Relaxed point defects in ZrNb5C4 (C2/m)

Each is one defect in a periodic cell, named by the atoms that it adds and removes. Nearby atoms may have rearranged, and its site needn't be the most stable one. Unless it was free, the lattice is the bulk crystal's, which may come from another functional.

One interstitial As atom (AsC32Nb40Zr8), relaxed in r2SCAN with the lattice free:
81
Lattice="13.8886 0 0.0744 -12.3046 -6.3547 -6.2888 -12.3046 6.3547 -6.2888" pbc="T T T"
C -22.4 -0.001 -12.128
Nb -20.207 -0.001 -11.654
C -18.016 -0.001 -10.909
Nb -8.968 -1.645 -10.652
Nb -8.968 1.642 -10.652
Nb -15.839 -0.001 -10.529
Nb -11.638 -0.001 -9.488
Nb -18.441 -1.592 -9.44
Nb -18.441 1.59 -9.44
As -9.284 -0.001 -8.928
Nb -14.155 -1.592 -8.352
Nb -14.155 1.589 -8.352
Nb -7.14 -3.195 -8.287
Nb -7.14 3.192 -8.287
Nb -6.993 -0.001 -8.188
C -12 -1.593 -7.978
C -12 1.59 -7.978
C -4.997 -3.183 -7.885
C -4.903 -0.001 -7.859
C -4.997 3.18 -7.885
Nb -9.765 -4.752 -7.309
Nb -9.765 4.749 -7.309
Nb -2.834 -3.184 -7.205
Nb -9.768 -1.61 -7.158
Nb -2.813 -0.001 -7.186
Nb -9.768 1.607 -7.158
Nb -2.834 3.182 -7.205
C -7.582 -4.769 -6.839
C -0.662 -3.178 -6.822
C -7.557 -1.612 -6.779
C -0.64 -0.001 -6.812
C -7.557 1.609 -6.779
C -0.662 3.175 -6.822
C -7.582 4.767 -6.839
Zr -12.332 -3.167 -6.363
Zr -12.332 3.164 -6.363
Zr -5.36 -4.773 -6.255
Zr -12.324 -0.001 -6.319
Zr -5.36 4.77 -6.255
Zr -5.336 -1.605 -6.227
Zr -5.336 1.602 -6.227
C -10.083 -3.168 -5.775
C -10.082 3.165 -5.775
C -3.144 -4.769 -5.709
C -3.128 -1.594 -5.697
C -10.086 -0.001 -5.698
C -3.128 1.591 -5.697
C -3.144 4.766 -5.709
Nb -0.972 -4.763 -5.333
Nb -7.898 -3.202 -5.32
Nb -0.964 -1.592 -5.317
Nb -7.881 -0.001 -5.276
Nb -0.964 1.589 -5.317
Nb -7.898 3.2 -5.32
Nb -0.972 4.76 -5.333
C 1.173 -4.754 -4.678
C 1.173 4.751 -4.678
C -5.71 -3.187 -4.617
C 1.206 -1.586 -4.632
C -5.688 -0.001 -4.606
C 1.206 1.583 -4.632
C -5.71 3.184 -4.617
Nb -3.538 -3.184 -4.238
Nb 3.353 -1.602 -4.191
Nb -3.531 -0.001 -4.236
Nb 3.353 1.599 -4.191
Nb -3.538 3.182 -4.238
Nb 0.765 -3.148 -3.16
Nb -6.145 -1.591 -3.15
Nb 0.756 -0.001 -3.157
Nb -6.145 1.589 -3.15
Nb 0.765 3.145 -3.16
Nb -1.856 -1.593 -2.078
Nb -1.856 1.59 -2.078
Nb 5.155 -0.001 -2.01
C 0.324 -1.594 -1.702
C 0.324 1.591 -1.702
C 7.298 -0.001 -1.604
Nb 9.467 -0.001 -0.92
C 11.638 -0.001 -0.539
Zr -0.033 -0.001 -0.103
